Relaxed point defects in ZnGa2GeN4 (P1)

Each is one defect in a periodic cell, named by the atoms that it adds and removes. Nearby atoms may have rearranged, and its site needn't be the most stable one. Unless it was free, the lattice is the bulk crystal's, which may come from another functional.

One interstitial N atom (Ga16Ge8N33Zn8, charge -3), loosely relaxed in r2SCAN:
65
Lattice="-6.3739 5.5014 -5.1832 -6.3754 5.5005 5.1842 6.3806 5.5084 5.1823" pbc="T T T"
Ga -7.936 7.333 -2.575
Zn -4.748 7.336 -2.588
Ga -3.153 4.668 -2.333
N -6.401 6.36 -2.031
N -3.192 6.495 -1.658
N -9.796 9.983 -0.387
Zn -0.011 6.362 -0.013
Zn -6.37 6.524 -0.018
Ga -4.728 9.15 0.001
Ga -1.603 9.161 -0.024
Ga -1.575 3.653 0.147
Ga -8.06 9.328 0.118
Ge -3.196 6.477 0.157
N -3.154 10.182 0.63
N -1.658 1.802 0.668
N 0.045 4.473 0.745
N -3.181 4.657 0.748
N -8.083 7.423 0.673
N -4.708 7.377 0.667
N -1.645 7.374 0.682
N -6.253 9.979 0.675
N -0.022 9.989 0.692
N -8.515 10.813 1.479
Ge -6.494 10.131 2.539
Ga -8.019 12.633 2.473
Zn -4.827 12.755 2.506
Ge 0.032 4.601 2.614
Ga 3.178 4.616 2.584
Ga -7.95 7.325 2.617
Ga -1.553 7.356 2.616
Zn 1.599 7.365 2.583
Ga -3.228 10.143 2.604
Ge 0.029 10.134 2.561
Zn -4.795 7.361 2.664
Ga -3.264 4.622 2.858
N -1.455 3.658 3.2
N 1.593 3.773 3.241
N -6.44 6.309 3.167
N -0.018 6.36 3.161
N -4.856 9.318 3.243
N -1.542 9.255 3.172
N -6.42 11.845 3.198
N 3.25 6.414 3.29
N -3.097 6.55 3.285
N 1.561 9.288 3.263
N -3.122 11.95 3.308
N -7.894 9.096 3.404
Ga -4.956 14.551 4.994
Ga -1.59 9.283 5.126
Ge -3.079 6.316 5.248
Zn -6.296 6.402 5.173
Zn 0.001 6.427 5.177
Ge 3.212 6.464 5.157
Ga -4.755 9.133 5.175
Ge -3.203 12.026 5.181
Ga 1.589 9.208 5.254
N 1.709 7.354 5.699
N -1.616 7.539 5.719
N -4.614 7.311 5.777
N -0.02 10.121 5.821
N -3.185 10.225 5.798
N -4.743 12.823 5.764
Ge -0.104 10.086 7.694
N 1.34 9.132 8.205
N -1.626 9.147 8.373

One interstitial N atom (Ga16Ge8N33Zn8, charge +2, atomic moments summing to 0.7 μB), loosely relaxed in r2SCAN:
65
Lattice="-6.3739 5.5014 -5.1832 -6.3754 5.5005 5.1842 6.3806 5.5084 5.1823" pbc="T T T"
Ga -8.263 7.477 -2.711
Zn -4.43 7.59 -2.699
Ga -3.196 4.642 -2.584
N -6.749 6.185 -2.248
N -3.098 6.428 -1.866
N -5.972 6.83 -1.599
Ga -1.592 3.722 -0.005
Ge -3.175 6.476 0.006
Ga -7.963 9.191 0.026
Ga -4.773 9.21 0.02
Ga -1.618 9.171 -0.014
Zn -6.304 6.486 0.458
N -1.706 1.883 0.596
N -3.19 4.687 0.637
N -1.668 7.364 0.641
N -9.561 10.177 0.64
N -3.168 10.201 0.634
N -0.003 4.505 0.723
N -8.062 7.371 0.659
N -4.614 7.416 0.657
N -6.377 10.01 0.716
N -0.002 9.979 0.671
Ge -0.012 9.806 2.494
Ge 0.006 4.624 2.584
Ga -3.225 4.659 2.608
Ga -1.61 7.268 2.578
Zn 1.587 7.315 2.571
Ga -7.976 7.358 2.622
Ge -6.373 10.123 2.586
Ga -3.215 10.129 2.596
Ga -7.912 12.82 2.584
Zn -4.832 12.843 2.573
Zn -4.769 7.377 2.664
N -1.571 3.705 3.228
N -6.432 6.359 3.155
N -0.055 6.359 3.165
N -1.59 9.141 3.226
N -7.938 9.213 3.223
N -6.416 11.853 3.179
N 1.591 3.861 3.256
N -3.144 6.419 3.326
N 3.243 6.459 3.297
N -4.825 9.298 3.25
N 1.566 9.294 3.259
N -3.164 11.914 3.319
Zn -6.371 6.43 5.182
Zn 0.008 6.428 5.171
Ge -3.181 6.462 5.183
Ge 3.16 6.478 5.151
Ga -4.789 9.201 5.181
Ga -1.59 9.18 5.213
Ga 1.592 9.186 5.213
Zn -6.35 11.928 5.179
Ge -3.186 11.977 5.19
Ga -4.752 14.666 5.163
N -4.696 7.363 5.757
N -1.683 7.366 5.833
N 1.676 7.369 5.756
N -3.173 10.185 5.811
N -4.682 12.867 5.76
N -0.005 10.022 5.915
Ge 0.005 10.101 7.806
Ga -3.161 10.191 7.778
N -1.562 9.19 8.397
N 1.564 9.273 8.416

One interstitial N atom (Ga16Ge8N33Zn8, charge -2, atomic moments summing to 0.8 μB), loosely relaxed in r2SCAN:
65
Lattice="-6.3739 5.5014 -5.1832 -6.3754 5.5005 5.1842 6.3806 5.5084 5.1823" pbc="T T T"
Ga -7.938 7.328 -2.579
Zn -4.751 7.336 -2.588
Ga -3.161 4.655 -2.334
N -6.402 6.361 -2.024
N -3.161 6.486 -1.701
N -9.813 9.979 -0.343
Zn -6.365 6.504 -0.012
Ga -4.735 9.158 0.002
Ga -1.609 9.171 -0.007
Ga -1.571 3.656 0.124
Ge -3.187 6.481 0.129
Ga -8.018 9.276 0.071
N -4.699 7.374 0.643
N -3.16 10.186 0.635
N -1.666 1.815 0.665
N 0.038 4.481 0.74
N -3.171 4.664 0.732
N -8.084 7.407 0.667
N -1.646 7.377 0.677
N -6.273 9.974 0.697
N -0.029 9.997 0.707
N -8.68 10.732 1.344
Ga -8.015 12.724 2.499
Zn -4.825 12.765 2.52
Ge 0.038 4.608 2.608
Ga 3.185 4.627 2.592
Ga -7.951 7.326 2.611
Zn -4.79 7.358 2.64
Ga -1.546 7.356 2.612
Zn 1.595 7.355 2.589
Ge -6.42 10.094 2.565
Ga -3.204 10.144 2.608
Ge 0.029 10.133 2.576
Ga -3.23 4.627 2.826
N -1.461 3.663 3.204
N 1.595 3.776 3.242
N -6.432 6.327 3.17
N -0.023 6.358 3.173
N -1.536 9.246 3.192
N -6.452 11.832 3.156
N 3.253 6.421 3.298
N -3.096 6.537 3.281
N -4.823 9.307 3.254
N 1.562 9.282 3.269
N -3.127 11.949 3.309
N -7.885 9.119 3.369
Ga -4.975 14.536 5.044
Ga -1.58 9.276 5.15
Zn -6.317 6.409 5.176
Ge -3.121 6.383 5.215
Zn -0.006 6.422 5.187
Ge 3.203 6.469 5.165
Ga -4.755 9.146 5.19
Zn -6.402 11.863 5.151
Ge -3.205 12.013 5.182
Ga 1.596 9.201 5.252
N 1.699 7.354 5.713
N -1.634 7.522 5.749
N -4.643 7.327 5.774
N -0.005 10.103 5.845
N -3.179 10.218 5.807
N -4.753 12.801 5.766
Ge -0.068 10.106 7.715
N 1.394 9.158 8.251
N -1.598 9.165 8.386

One interstitial Zn atom (Ga16Ge8N32Zn9, charge +2), relaxed in r2SCAN:
65
Lattice="-6.3739 5.5014 -5.1832 -6.3754 5.5005 5.1842 6.3806 5.5084 5.1823" pbc="T T T"
Ga -3.2 4.607 -2.602
Ga -7.926 7.301 -2.603
Zn -4.83 7.331 -2.619
N -6.421 6.323 -1.997
N -3.23 6.368 -1.835
Ga -1.585 3.662 0
Zn -6.365 6.417 -0.009
Ge -3.215 6.453 0.03
Ga -7.973 9.142 0.002
Ga -4.779 9.13 -0.008
Ga -1.595 9.184 0.034
N -1.683 1.845 0.643
N -3.162 4.666 0.647
N -4.714 7.329 0.599
N -1.689 7.352 0.608
N -9.546 10.165 0.623
N -3.194 10.162 0.627
N -0.005 4.499 0.666
N -8.042 7.333 0.659
N -6.378 9.963 0.702
N -0.007 10.005 0.717
Ge -0.001 4.568 2.529
Ga -1.594 7.314 2.549
Zn 1.599 7.338 2.532
Ga -3.189 4.625 2.615
Ga 3.154 4.644 2.614
Ga -7.96 7.337 2.595
Zn -4.79 7.36 2.598
Ge -6.378 10.134 2.568
Ga -3.201 10.109 2.588
Ge 0.001 10.105 2.582
Ga -8.165 12.829 2.718
Zn -4.587 12.845 2.84
N -0.045 6.335 3.035
N -6.447 11.941 3.065
N -1.556 3.665 3.212
N 1.545 3.762 3.229
N -6.426 6.388 3.18
N -7.929 9.212 3.213
N -1.561 9.169 3.201
N -4.834 9.308 3.229
N 1.56 9.261 3.194
N -3.126 6.422 3.298
N 3.244 6.438 3.298
N -3.04 11.866 3.342
Zn 0.048 6.166 4.924
Ga -1.682 9.22 5.14
Ga 1.693 9.226 5.097
Zn -6.359 6.419 5.19
Ge -3.206 6.446 5.158
Ge 3.219 6.44 5.161
Ga -4.793 9.161 5.168
Zn -6.364 11.932 5.157
Ge -3.165 11.957 5.207
Ga -4.781 14.692 5.213
N -4.686 7.35 5.749
N 1.729 7.371 5.704
N -4.684 12.856 5.703
N -1.725 7.382 5.849
N -3.209 10.177 5.831
N 0.001 9.851 5.95
Zn 0.082 7.826 6.56
Ge -0.009 10.169 7.838
N -1.583 9.209 8.43
N 1.555 9.301 8.441

One interstitial Ga atom (Ga17Ge8N32Zn8, charge +3), loosely relaxed in r2SCAN:
65
Lattice="-6.3739 5.5014 -5.1832 -6.3754 5.5005 5.1842 6.3806 5.5084 5.1823" pbc="T T T"
Zn -4.617 7.207 -2.921
Ga -8.066 7.28 -2.672
Ga -3.239 4.577 -2.531
N -6.449 6.339 -2.3
N -3.186 6.379 -1.841
Zn -5.877 7.529 -1.019
Zn -0.044 0.858 0.031
Ge -3.215 6.406 0.03
Zn -0.006 6.397 0.041
Ga -1.623 3.679 0.058
Ga -1.622 9.118 0.076
Ga -8.015 9.167 0.069
Ga -4.749 9.323 0.175
N -1.728 1.837 0.585
N -4.769 7.34 0.621
N -3.239 4.633 0.674
N -8.068 7.316 0.732
N -1.743 7.311 0.683
N -0.025 9.944 0.719
N -9.585 10.132 0.68
N -3.155 10.177 0.72
N -0.027 4.468 0.764
N -6.424 9.978 0.775
Ga -6.431 6.301 0.952
Ga -3.229 4.557 2.641
Ge -0.039 4.593 2.623
Ga -1.592 7.275 2.613
Zn 1.535 7.297 2.616
Ge -0.019 10.04 2.601
Ge -6.416 10.091 2.646
Ga -7.986 12.748 2.626
Zn -4.818 12.768 2.637
Ga 3.139 4.553 2.657
Ga -8.113 7.321 2.744
Ga -3.191 10.107 2.687
Zn -4.751 7.353 2.817
N -6.478 6.273 2.995
N -0.078 6.315 3.214
N -6.46 11.82 3.226
N -1.569 3.61 3.267
N 1.482 3.684 3.337
N -3.127 6.347 3.299
N -1.57 9.144 3.27
N -7.973 9.165 3.279
N 1.524 9.239 3.28
N -4.844 9.277 3.26
N 3.161 6.336 3.358
N -3.139 11.891 3.36
Ge -3.168 6.395 5.153
Zn -0.027 6.408 5.212
Ge 3.127 6.449 5.214
Ga -1.633 9.121 5.234
Ga 1.57 9.115 5.214
Ga -4.813 9.187 5.2
Ge -3.211 11.919 5.22
Ga -4.79 14.612 5.251
N -4.712 7.315 5.558
N 1.638 7.319 5.818
N -4.693 12.806 5.81
N -1.72 7.317 5.871
N -3.201 10.13 5.872
N -0.031 9.918 6
Ge -0.034 9.912 7.921
N -1.624 9.1 8.48
N 1.557 9.201 8.497

One interstitial Ga atom (Ga17Ge8N32Zn8, charge +1), loosely relaxed in r2SCAN:
65
Lattice="-6.3739 5.5014 -5.1832 -6.3754 5.5005 5.1842 6.3806 5.5084 5.1823" pbc="T T T"
Ga -3.17 4.655 -2.553
Ga -7.948 7.311 -2.624
Zn -4.781 7.342 -2.595
N -6.422 6.395 -1.999
N -3.103 6.442 -1.865
Ga -1.594 3.68 -0.003
Zn -6.371 6.438 -0.011
Ge -3.206 6.476 0.011
Ga -1.514 9.146 -0.022
Ga -7.975 9.163 0.014
Ga -4.741 9.158 -0.004
N -1.694 1.868 0.623
N -3.178 4.674 0.616
N -4.715 7.35 0.562
N -8.067 7.355 0.627
N -6.367 9.966 0.648
N -3.14 10.17 0.601
N -9.524 10.204 0.665
N -0.008 4.423 0.775
N -1.812 7.385 0.81
N 0.004 10.105 0.754
Zn -0.071 6.371 0.902
Zn -4.595 12.846 2.313
Ga 3.132 4.672 2.547
Ge -6.349 10.076 2.52
Ga -8.036 12.861 2.459
Ga -3.196 4.628 2.583
Ga -7.951 7.325 2.559
Zn -4.81 7.337 2.556
Ga -3.185 10.13 2.572
Ge 0.002 10.171 2.605
Ge -0.013 4.501 2.671
Ga -1.693 7.372 2.733
Zn 1.621 7.409 2.674
N -6.374 11.88 2.78
N -0.076 6.334 3.076
N -1.598 3.658 3.237
N 1.577 3.77 3.248
N -6.432 6.362 3.16
N -7.908 9.199 3.209
N -1.55 9.237 3.246
N -4.809 9.28 3.214
N 1.564 9.333 3.219
N -3.201 6.39 3.33
N 3.256 6.446 3.255
N -3.126 11.931 3.27
Ga -6.133 13.1 4.189
Ge 3.23 6.448 5.111
Ge -3.174 11.976 5.142
Zn 0.007 6.41 5.175
Zn -6.371 6.466 5.164
Ge -3.233 6.48 5.174
Ga -4.792 9.18 5.159
Ga -1.601 9.232 5.201
Ga 1.598 9.217 5.152
Ga -4.753 14.817 5.268
N 1.707 7.368 5.578
N -1.706 7.385 5.723
N -4.705 7.38 5.77
N -3.216 10.202 5.768
N -4.657 12.89 5.757
N 0.007 10.013 5.891
Ge -0.02 10.139 7.753
N -1.639 9.243 8.303
N 1.56 9.267 8.415

One interstitial Ga atom (Ga17Ge8N32Zn8, charge +2, atomic moments summing to 0.7 μB), loosely relaxed in r2SCAN:
65
Lattice="-6.3739 5.5014 -5.1832 -6.3754 5.5005 5.1842 6.3806 5.5084 5.1823" pbc="T T T"
Zn -4.619 7.224 -2.883
Ga -8.049 7.269 -2.664
Ga -3.229 4.575 -2.539
N -6.416 6.326 -2.36
N -3.164 6.374 -1.844
Zn -5.972 7.551 -1.01
Zn -0.035 0.855 0.029
Ge -3.197 6.407 0.029
Zn -0.014 6.386 0.038
Ga -1.624 3.672 0.068
Ga -7.983 9.129 0.066
Ga -1.626 9.113 0.069
Ga -4.766 9.279 0.173
N -1.732 1.826 0.587
N -3.236 4.63 0.665
N -4.699 7.333 0.655
N -1.715 7.306 0.682
N -0.022 9.931 0.694
N -9.57 10.121 0.673
N -3.168 10.164 0.723
N -0.025 4.457 0.769
N -8.172 7.325 0.817
N -6.42 10.005 0.79
Ga -6.463 6.355 0.892
Ga -3.233 4.568 2.63
Ge -0.04 4.582 2.628
Ga -1.587 7.273 2.612
Zn 1.538 7.29 2.614
Ge -0.008 10.036 2.575
Ga -7.977 12.755 2.623
Zn -4.812 12.78 2.638
Ga 3.137 4.552 2.657
Ge -6.41 10.097 2.655
Ga -3.193 10.103 2.688
Ga -8.126 7.322 2.778
Zn -4.736 7.355 2.782
N -6.477 6.291 2.985
N -1.593 3.618 3.249
N -0.075 6.308 3.218
N -6.451 11.829 3.228
N 1.493 3.676 3.321
N -3.119 6.351 3.308
N -1.561 9.144 3.263
N -7.965 9.174 3.296
N 1.531 9.232 3.27
N -4.843 9.277 3.273
N 3.148 6.326 3.379
N -3.134 11.889 3.367
Ge -3.162 6.39 5.161
Zn -0.024 6.408 5.216
Ge 3.116 6.438 5.229
Ga -1.628 9.13 5.229
Ga 1.565 9.13 5.208
Ga -4.812 9.171 5.208
Ge -3.238 11.918 5.233
Ga -4.78 14.607 5.238
N -4.703 7.306 5.577
N 1.635 7.332 5.821
N -4.726 12.802 5.806
N -1.715 7.325 5.868
N -3.205 10.124 5.87
N -0.035 9.941 5.994
Ge -0.034 9.937 7.906
N -1.62 9.109 8.474
N 1.555 9.213 8.486

One interstitial Ge atom (Ga16Ge9N32Zn8, charge +4), loosely relaxed in r2SCAN:
65
Lattice="-6.3739 5.5014 -5.1832 -6.3754 5.5005 5.1842 6.3806 5.5084 5.1823" pbc="T T T"
Ga -8.027 7.32 -2.84
Ge -4.683 7.325 -2.791
N -6.284 6.435 -2.374
N -3.203 6.453 -1.992
Zn -6.463 7.484 -0.786
Ga -1.563 3.692 -0.076
Ge -3.18 6.445 -0.056
Ga -1.556 9.126 -0.008
Ga -4.684 9.247 -0.007
Ga -8.006 9.275 0.008
N -1.648 1.844 0.456
N -4.709 7.371 0.466
N 0.029 4.472 0.642
N -3.167 4.661 0.565
N -1.675 7.309 0.584
N -7.979 7.363 0.58
N -6.337 9.976 0.641
N 0.044 9.975 0.637
N -9.567 10.18 0.603
N -3.115 10.161 0.58
Zn -6.194 6.158 0.964
Ge 0.015 4.597 2.489
Ga -1.515 7.285 2.525
Zn 1.616 7.308 2.505
Ge -6.332 10.092 2.523
Ge 0.07 10.056 2.504
Ga -7.897 12.777 2.5
Zn -4.74 12.77 2.527
Ga -3.179 4.597 2.55
Ga -7.974 7.312 2.596
Zn -4.687 7.373 2.626
Ga -9.557 10.074 2.557
Ga -3.133 10.103 2.555
N -6.383 6.26 3.035
N 1.589 3.616 3.123
N 0.01 6.304 3.109
N -7.91 9.185 3.145
N -6.404 11.819 3.113
N -1.493 3.624 3.179
N -3.082 6.393 3.247
N 3.257 6.361 3.219
N -1.481 9.181 3.16
N -4.774 9.268 3.181
N 1.594 9.255 3.198
N -3.031 11.887 3.233
Zn -6.338 6.369 5.081
Ge -3.112 6.433 5.098
Zn 0.067 6.416 5.109
Ge 3.21 6.435 5.079
Ga -1.545 9.134 5.129
Ga 1.641 9.098 5.139
Ga -4.738 9.229 5.109
Zn -6.316 11.911 5.115
Ge -3.123 11.946 5.1
Ga -4.733 14.612 5.157
N 1.738 7.299 5.709
N -4.629 7.36 5.719
N -3.116 10.152 5.744
N -4.622 12.807 5.698
N -1.643 7.319 5.758
N 0.043 9.786 5.956
Ga -3.112 10.097 7.7
Ge 0.043 9.894 7.851
N -1.56 9.098 8.399
N 1.647 9.191 8.412

One interstitial Ge atom (Ga16Ge9N32Zn8, charge +2), loosely relaxed in r2SCAN:
65
Lattice="-6.3739 5.5014 -5.1832 -6.3754 5.5005 5.1842 6.3806 5.5084 5.1823" pbc="T T T"
Ga -3.168 4.656 -2.552
Ga -7.947 7.303 -2.626
Zn -4.783 7.334 -2.597
N -6.422 6.382 -2.009
N -3.103 6.44 -1.869
Ga -1.596 3.673 -0.001
Zn -6.366 6.443 -0.017
Ge -3.204 6.478 0.002
Ga -7.968 9.165 0.02
Ga -4.753 9.162 0.006
Ga -1.577 9.204 -0.007
N -1.697 1.862 0.622
N -3.175 4.679 0.616
N -8.076 7.358 0.631
N -4.705 7.354 0.567
N -3.169 10.188 0.612
N -6.369 9.988 0.667
N -0.003 10.073 0.732
N -9.509 10.214 0.666
N -0.006 4.4 0.783
N -1.772 7.396 0.759
Zn -0.071 6.328 0.947
Zn -4.579 12.856 2.306
Ga -8.063 12.869 2.444
Ge -6.348 10.064 2.536
Ga -3.184 4.628 2.58
Ga 3.138 4.665 2.556
Ga -7.952 7.327 2.563
Zn -4.811 7.338 2.559
Ga -3.193 10.133 2.58
Ge -0.002 10.16 2.592
Ge -0.009 4.476 2.68
Ga -1.692 7.375 2.71
Zn 1.615 7.404 2.684
N -6.381 11.885 2.85
N -0.077 6.324 3.062
N -1.597 3.65 3.244
N -6.433 6.367 3.162
N 3.25 6.445 3.249
N -7.91 9.202 3.212
N -1.554 9.232 3.234
N -4.81 9.281 3.225
N 1.564 9.325 3.204
N 1.583 3.76 3.257
N -3.192 6.392 3.316
N -3.129 11.93 3.269
Ge -6.13 13.097 4.221
Ge 3.22 6.46 5.109
Ga 1.596 9.227 5.146
Ge -3.162 11.962 5.134
Zn 0.009 6.414 5.15
Zn -6.371 6.465 5.164
Ge -3.221 6.487 5.164
Ga -4.787 9.168 5.167
Ga -1.594 9.234 5.191
Ga -4.724 14.856 5.268
N 1.696 7.377 5.58
N -1.692 7.385 5.721
N -4.686 12.881 5.692
N -4.699 7.367 5.768
N -3.21 10.195 5.779
N 0.006 10.02 5.887
Ge -0.018 10.154 7.745
N -1.621 9.235 8.33
N 1.559 9.273 8.421

One interstitial Ge atom (Ga16Ge9N32Zn8, charge +3, atomic moments summing to 0.7 μB), relaxed in r2SCAN:
65
Lattice="-6.3739 5.5014 -5.1832 -6.3754 5.5005 5.1842 6.3806 5.5084 5.1823" pbc="T T T"
Ga -8.022 7.324 -2.833
Ge -4.687 7.334 -2.79
N -6.29 6.418 -2.386
N -3.201 6.445 -1.993
Zn -6.445 7.472 -0.799
Ga -1.564 3.691 -0.072
Ge -3.177 6.444 -0.059
Ga -1.561 9.125 -0.014
Ga -4.702 9.245 -0.012
Ga -7.987 9.267 0.001
N -1.649 1.842 0.46
N -4.694 7.37 0.486
N 0.03 4.472 0.647
N -3.171 4.661 0.56
N -1.67 7.308 0.581
N -7.98 7.357 0.586
N 0.045 9.964 0.629
N -9.56 10.172 0.601
N -3.119 10.158 0.583
N -6.338 10.001 0.659
Zn -6.201 6.169 0.97
Ga -3.18 4.596 2.544
Ge 0.017 4.595 2.499
Ga -1.522 7.282 2.522
Zn 1.618 7.304 2.504
Ge 0.062 10.046 2.498
Ge -6.333 10.103 2.533
Ga -7.903 12.778 2.503
Zn -4.739 12.773 2.524
Ga -7.973 7.318 2.6
Zn -4.686 7.377 2.632
Ga -9.556 10.068 2.557
Ga -3.133 10.102 2.555
N -6.383 6.258 3.037
N 1.603 3.638 3.123
N 0.006 6.309 3.107
N -6.403 11.832 3.122
N -1.509 3.636 3.17
N -3.083 6.392 3.249
N 3.259 6.367 3.222
N -7.906 9.188 3.152
N -1.49 9.169 3.16
N 1.592 9.248 3.192
N -4.775 9.274 3.186
N -3.035 11.89 3.231
Zn -6.339 6.364 5.084
Ge -3.111 6.428 5.097
Zn 0.066 6.419 5.107
Ge 3.208 6.433 5.081
Ga -1.546 9.132 5.127
Ga 1.641 9.102 5.133
Ga -4.735 9.227 5.112
Zn -6.314 11.911 5.119
Ge -3.12 11.945 5.098
Ga -4.729 14.61 5.15
N 1.737 7.302 5.707
N -4.631 7.354 5.71
N -3.111 10.154 5.74
N -4.619 12.806 5.699
N -1.643 7.318 5.761
N 0.043 9.789 5.955
Ga -3.112 10.103 7.697
Ge 0.042 9.889 7.854
N -1.565 9.098 8.396
N 1.65 9.189 8.408

N in place of one Zn atom (Ga16Ge8N33Zn7, charge +1), loosely relaxed in r2SCAN:
64
Lattice="-6.3739 5.5014 -5.1832 -6.3754 5.5005 5.1842 6.3806 5.5084 5.1823" pbc="T T T"
N -5.063 7.148 -2.87
Ga -7.971 7.397 -2.662
Ga -3.179 4.58 -2.572
N -6.108 6.447 -2.355
N -3.064 6.333 -1.883
Ga -1.601 3.68 0.01
Zn -6.307 6.446 -0.026
Zn 0.003 6.415 -0.002
Ge -3.209 6.455 -0.043
Ga -1.622 9.135 -0.009
Ga -7.943 9.159 0.026
Ga -4.786 9.19 -0.024
N -1.695 1.843 0.62
N -3.196 4.665 0.642
N -8.019 7.32 0.608
N -1.709 7.334 0.65
N -4.688 7.367 0.55
N -0.001 9.921 0.643
N -9.561 10.119 0.642
N -3.17 10.171 0.645
N -0.018 4.488 0.746
N -6.378 9.994 0.753
Ge 0.048 10.03 2.48
Ga -3.21 4.648 2.616
Ga 3.179 4.63 2.622
Ge 0.011 4.659 2.621
Ga -7.935 7.307 2.573
Zn -4.8 7.349 2.555
Ga -1.633 7.337 2.598
Zn 1.584 7.298 2.574
Ge -6.36 10.104 2.62
Ga -3.187 10.126 2.605
Ga -7.963 12.811 2.597
Zn -4.766 12.824 2.564
N -6.407 6.33 3.14
N -1.546 3.697 3.234
N -0.105 6.411 3.164
N -7.91 9.158 3.23
N -1.524 9.242 3.216
N 1.562 9.265 3.222
N -6.397 11.854 3.17
N 1.559 4.037 3.324
N 3.278 6.45 3.286
N -4.802 9.251 3.31
N -3.023 11.914 3.3
N -3.191 6.447 3.387
Zn -6.466 6.317 5.104
Ga -4.766 14.617 5.139
Zn -0.001 6.402 5.175
Ge 3.167 6.452 5.15
Ga -1.589 9.169 5.194
Ga 1.594 9.159 5.179
Ge -3.161 11.945 5.169
Ge -3.206 6.407 5.258
Ga -4.804 9.184 5.273
N 1.674 7.343 5.743
N -4.668 12.818 5.739
N -1.73 7.357 5.842
N -3.181 10.141 5.82
N -0.001 10.02 5.858
N -4.87 7.138 6.03
Ge 0.01 10.095 7.748
N -1.551 9.179 8.391
N 1.568 9.258 8.39

N in place of one Zn atom (Ga16Ge8N33Zn7, charge +3), loosely relaxed in r2SCAN:
64
Lattice="-6.3739 5.5014 -5.1832 -6.3754 5.5005 5.1842 6.3806 5.5084 5.1823" pbc="T T T"
N -4.753 6.699 -2.784
Ga -7.921 7.393 -2.663
N -5.945 6.417 -2.189
N -3.546 6.447 -2.103
Zn -0.067 0.845 0.002
Ga -1.613 3.693 0.011
Zn -6.32 6.433 0.045
Zn -0.031 6.434 -0.008
Ge -3.325 6.482 0.022
Ga -7.916 9.135 0.001
Ga -4.793 9.217 -0.033
Ga -1.637 9.164 -0.011
N -1.676 1.86 0.623
N -3.216 4.693 0.611
N -8.02 7.321 0.63
N -1.763 7.33 0.584
N -4.74 7.414 0.623
N -9.544 10.081 0.624
N -3.175 10.182 0.637
N -0.035 4.492 0.743
N 0 9.944 0.691
N -6.385 10.018 0.726
Ge 0.066 9.958 2.53
Ga -7.969 12.883 2.526
Ga -3.217 4.636 2.625
Ge 0.029 4.618 2.623
Ga 3.148 4.631 2.633
Zn 1.576 7.242 2.555
Ga -7.943 7.297 2.594
Ga -1.64 7.315 2.579
Zn -4.819 7.379 2.632
Ga -9.585 9.938 2.556
Ge -6.398 10.125 2.581
Ga -3.181 10.151 2.584
Zn -4.794 12.821 2.581
N -0.11 6.381 3.131
N -1.545 3.691 3.219
N -6.411 6.347 3.21
N -7.945 9.194 3.23
N -1.528 9.227 3.21
N 1.57 9.187 3.247
N -6.519 11.86 3.173
N 1.557 3.87 3.27
N 3.264 6.443 3.296
N -4.823 9.308 3.286
N -3.003 11.93 3.293
N -3.192 6.444 3.396
Zn 0.031 6.414 5.136
Ga -4.779 14.618 5.133
Ge 3.178 6.464 5.161
Ga 1.582 9.138 5.211
Ga -1.587 9.196 5.183
Ga -4.807 9.409 5.197
Ge -3.155 11.975 5.16
Ge -3.117 6.368 5.252
N -4.69 12.814 5.72
N 1.68 7.333 5.77
N -1.69 7.373 5.806
N -3.171 10.164 5.822
N -0.005 10.026 5.88
N -4.723 6.995 6.284
Ge 0.007 10.116 7.769
N -1.572 9.189 8.392
N 1.554 9.261 8.393

N in place of one Zn atom (Ga16Ge8N33Zn7, charge -1), loosely relaxed in r2SCAN:
64
Lattice="-6.3739 5.5014 -5.1832 -6.3754 5.5005 5.1842 6.3806 5.5084 5.1823" pbc="T T T"
N -4.884 6.661 -2.965
Ga -7.89 7.375 -2.664
Ga -3.406 4.818 -2.606
N -6.212 6.431 -2.327
N -2.67 6.199 -1.647
Zn -6.288 6.453 -0.139
Ga -1.648 3.715 -0.039
Ge -3.156 6.457 0.037
Ga -1.625 9.15 0.011
Ga -7.966 9.164 0.046
Ga -4.799 9.171 -0.045
N -1.716 1.872 0.598
N -8.017 7.309 0.591
N -4.68 7.36 0.557
N -9.578 10.133 0.627
N -3.194 10.176 0.648
N -0.059 4.513 0.739
N -3.227 4.657 0.699
N -1.675 7.373 0.725
N -0.023 9.952 0.67
N -6.381 9.983 0.754
Ge -0.021 10.083 2.53
Ga -3.213 4.629 2.647
Ge -0.001 4.641 2.618
Ga 3.15 4.608 2.622
Ga -7.956 7.323 2.556
Ga -1.612 7.336 2.642
Zn 1.582 7.332 2.582
Zn -4.813 7.352 2.558
Ge -6.391 10.092 2.638
Ga -3.23 10.113 2.63
Ga -7.894 12.803 2.619
Zn -4.693 12.835 2.553
N -6.426 6.336 3.124
N -6.289 11.865 3.14
N -1.565 3.702 3.247
N -0.081 6.392 3.191
N -7.948 9.15 3.191
N 1.506 9.267 3.241
N 1.534 3.901 3.265
N 3.261 6.426 3.283
N -4.828 9.238 3.335
N -1.583 9.204 3.25
N -3.011 11.916 3.289
N -3.183 6.44 3.361
Zn -6.476 6.35 5.098
Ge 3.165 6.464 5.149
Ge -3.259 6.424 5.23
Zn -0.013 6.397 5.198
Ga -1.617 9.165 5.215
Ga 1.578 9.175 5.183
Zn -6.38 11.923 5.16
Ge -3.171 11.944 5.161
Ga -4.795 14.639 5.169
Ga -4.848 9.11 5.329
N 1.666 7.353 5.732
N -4.67 12.831 5.747
N -3.205 10.147 5.828
N -4.866 7.175 5.939
N -1.749 7.344 5.855
N -0.023 10.024 5.862
Ge 0 10.107 7.747
N -1.553 9.181 8.399
N 1.546 9.263 8.411
